Relaxed point defects in TaNbO4 (I41/a)

Each is one defect in a periodic cell, named by the atoms that it adds and removes. Nearby atoms may have rearranged, and its site needn't be the most stable one. Unless it was free, the lattice is the bulk crystal's, which may come from another functional.

One Ta vacancy (Nb16O64Ta15, net moment 1 μB), relaxed in r2SCAN:
95
Lattice="-6.8412 -6.8412 -3.006 0 0 12.0238 0 13.6824 -24.0476" pbc="T T T"
O -5.179 6.982 -22.351
O -3.107 8.539 -21.095
O -6.665 5.05 -20.897
Ta -1.582 11.949 -20.899
Ta -5.13 4.943 -19.665
O -1.641 10.382 -19.682
O -5.181 7.232 -19.531
O -6.494 5.2 -18.108
O -3.245 8.554 -17.978
Ta -1.693 8.655 -16.7
O -5.137 3.338 -16.591
O -5.129 7.255 -16.558
O -1.699 10.576 -16.461
Nb -5.147 5.286 -16.409
O -3.609 5.109 -14.979
O -3.028 8.545 -15.038
O -0.268 8.576 -15.031
O -6.661 5.182 -14.938
Ta -1.611 11.968 -14.89
Nb -4.993 8.606 -14.756
Ta -5.122 5.192 -13.682
O -5.167 3.128 -13.591
O -1.696 6.456 -13.578
O -5.04 7.114 -13.635
O -1.679 10.462 -13.59
Nb -1.564 8.371 -13.535
Ta -5.235 1.858 -12.124
O -6.45 5.085 -12.103
O -3.773 5.06 -12.086
O -2.85 8.551 -12.082
O -0.296 8.527 -12.049
Nb -1.811 5.056 -11.854
O -5.146 0.333 -10.783
O -5.153 2.962 -10.544
O -1.696 6.622 -10.515
Ta -1.83 8.675 -10.493
O -1.663 10.596 -10.544
Nb -5.142 5.134 -10.41
Ta -1.601 5.114 -9.174
O -6.727 -1.653 -9.088
O -0.34 8.526 -9.109
Nb -5.013 1.321 -9.035
O -3.103 1.618 -9.009
O -3.622 5.089 -8.922
Nb -5.12 -1.625 -7.697
O -1.723 6.504 -7.606
O -5.099 3.048 -7.513
O -1.726 3.775 -7.53
O -5.116 0.321 -7.308
Nb -1.715 8.415 -7.323
O -3.096 1.708 -6.242
O -3.799 5.232 -6.087
O -6.492 -1.806 -6.002
O -0.145 8.484 -5.955
Nb -1.835 5.162 -5.869
Ta -5.04 1.73 -5.793
O -5.177 0.113 -4.591
O -5.118 -3.817 -4.514
Nb -2.088 1.566 -4.537
O -1.786 3.582 -4.5
Ta -5.129 -1.829 -4.38
O -1.681 6.661 -4.375
Nb -5.013 1.714 -3.236
Ta -1.587 5.084 -3.172
O -6.666 -1.776 -3.115
O -3.613 -1.69 -3.103
O -0.399 1.719 -3.017
O -3.075 1.717 -2.822
O -5.049 -3.598 -1.652
Nb -5.145 -1.619 -1.599
O -1.688 -0.164 -1.629
O -1.711 3.744 -1.564
O -5.166 0.344 -1.533
Ta -1.667 1.824 -1.308
Nb -1.835 -1.686 -0.184
O -3.237 1.704 -0.056
O -0.112 1.707 -0.059
O -6.494 -1.727 0.053
O -3.77 -1.702 0.065
Nb -1.686 1.546 1.321
O -1.704 -0.373 1.553
O -1.758 3.558 1.623
O -5.199 -3.634 1.706
Ta -5.131 -1.625 1.713
Nb -5.2 -5.106 2.795
O -3.535 -1.773 2.935
O -0.401 1.706 2.952
Ta -1.518 1.839 4.385
O -5.177 -3.766 4.528
O -1.687 -0.229 4.475
Nb -1.8 -1.78 5.833
Ta -5.315 -5.135 5.914
O -3.749 -1.803 6.034
O -0.464 1.691 6.001
O -1.783 -0.324 7.504
